Relaxed surfaces of Cr2Se2BrI (P3m1)

Miller indices refer to the conventional cell with roughly a = 3.7 Å, c = 12.4 Å. A slab's termination, or an adsorbate's site, needn't be the most stable one. Unless it was free, the lattice is the bulk crystal's, which may come from another functional.

A (0001) slab (1 Br, 2 Cr, 1 I and 2 Se atoms, net moment 6 μB), relaxed in r2SCAN+rVV10 with the first 3 atoms held:
6
Lattice="3.6868 0 0 -1.8434 3.1929 0 0 0 23.2899" pbc="T T F"
Cr 0 0 8.935
Se 1.843 1.064 10.227
Se 0 2.129 13.275
I 0 2.129 7.135
Cr 0 0 14.579
Br 1.843 1.064 16.145

A (11-20) slab (6 Br, 12 Cr, 6 I and 12 Se atoms, net moment 36 μB), relaxed in r2SCAN+rVV10:
36
Lattice="6.3858 0 0 0 12.4543 0 0 0 23.4971" pbc="T T F"
I 2.033 8.351 6.589
Br 4.401 4.135 7.082
Se 2.003 1.552 7.241
Se 4.364 11.006 7.245
Cr 6.344 9.829 7.438
Cr 0.038 2.736 7.581
I 5.266 7.762 8.737
Cr 3.17 9.642 8.883
Cr 3.209 2.782 8.977
Br 1.136 4.469 8.986
Se 5.248 1.397 9.183
Se 1.124 10.987 9.175
I 2.121 7.746 10.724
Se 2.116 1.536 10.839
Br 4.281 4.415 10.81
Cr 6.359 9.492 10.836
Se 4.241 10.773 10.837
Cr 0.006 2.847 10.882
Cr 3.199 2.847 12.615
Se 5.309 1.536 12.658
Br 1.088 4.415 12.687
Cr 3.166 9.492 12.661
Se 1.048 10.773 12.66
I 5.314 7.746 12.773
Se 2.056 1.397 14.314
Se 4.317 10.987 14.322
Cr 0.016 2.782 14.52
Br 4.328 4.469 14.511
Cr 6.362 9.642 14.614
I 2.073 7.762 14.761
Cr 3.231 2.736 15.916
Cr 3.151 9.829 16.059
Se 5.196 1.552 16.256
Se 1.172 11.006 16.252
Br 1.208 4.135 16.415
I 5.226 8.351 16.908

A (0001) slab (1 Br, 2 Cr, 1 I and 2 Se atoms, net moment 6 μB), relaxed in r2SCAN+rVV10 with the first 2 atoms held:
6
Lattice="3.6868 0 0 -1.8434 3.1929 0 0 0 23.6856" pbc="T T F"
Br 1.843 1.064 10.015
I 0 2.129 13.459
Se 0 2.129 7.144
Cr 0 0 8.45
Cr 0 0 15.261
Se 1.843 1.064 16.553

A (10-14) slab (5 Br, 10 Cr, 5 I and 10 Se atoms, net moment 30 μB), relaxed in r2SCAN+rVV10 with the first 12 atoms held:
30
Lattice="3.6868 0 0 0 17.8388 0 0 0 25.9319" pbc="T T F"
Se 1.843 8.99 11.532
I 1.843 0.134 11.598
Cr 0 10.662 11.723
Cr 0 2.15 12.141
Br 1.843 12.521 12.105
Se 1.843 3.813 12.322
Se 0 6.704 13.762
I 0 15.687 13.827
Cr 1.843 8.376 13.952
Br 0 10.235 14.334
Cr 1.843 17.703 14.37
Se 0 1.527 14.551
I 1.843 5.086 7.039
Cr 0 6.955 7.977
Se 1.843 8.476 8.055
I 0 2.511 9.3
Se 0 11.239 9.323
Br 0 14.671 9.408
Cr 1.843 12.893 9.577
Cr 1.843 4.495 9.914
Se 0 6.117 10.252
Se 1.843 4.493 15.819
Cr 0 6.131 16.155
Br 1.843 7.973 16.568
Cr 0 15.454 16.555
Se 1.843 17.103 16.758
I 1.843 13.48 16.894
Se 0 2.252 18.105
Cr 1.843 3.797 18.134
Br 0 5.617 18.75

A (10-13) slab (5 Br, 10 Cr, 5 I and 10 Se atoms, net moment 30 μB), relaxed in r2SCAN+rVV10 with the first 12 atoms held:
30
Lattice="3.6868 0 0 1.8434 15.7118 0 0 0 25.6784" pbc="T T F"
Cr 3.687 12.105 10.832
Se 1.843 10.423 10.88
Br 1.843 13.999 10.946
I 1.843 1.667 12.202
Se 1.843 5.411 12.396
Cr 3.687 3.739 12.453
Se 3.687 8.476 13.411
Cr 1.843 10.159 13.363
Br 3.687 12.053 13.477
I 1.843 15.432 14.733
Se 3.687 3.464 14.927
Cr 1.843 1.792 14.984
I 1.843 5.903 6.986
Se 1.843 9.401 7.514
Cr 3.687 7.885 7.65
Br 1.843 0.022 7.971
Se 3.687 12.324 8.374
Cr 1.843 13.998 8.38
I 3.687 3.675 9.587
Cr 1.843 5.724 9.914
Se 3.687 7.381 10.02
Se 1.843 6.598 15.768
Cr 3.687 8.267 15.864
Br 1.843 10.152 16.009
Se 1.843 1.545 17.433
Cr 1.843 15.596 17.47
I 3.687 13.69 18.083
Cr 1.843 6.246 18.158
Se 3.687 4.712 18.349
Br 3.687 8.137 18.506
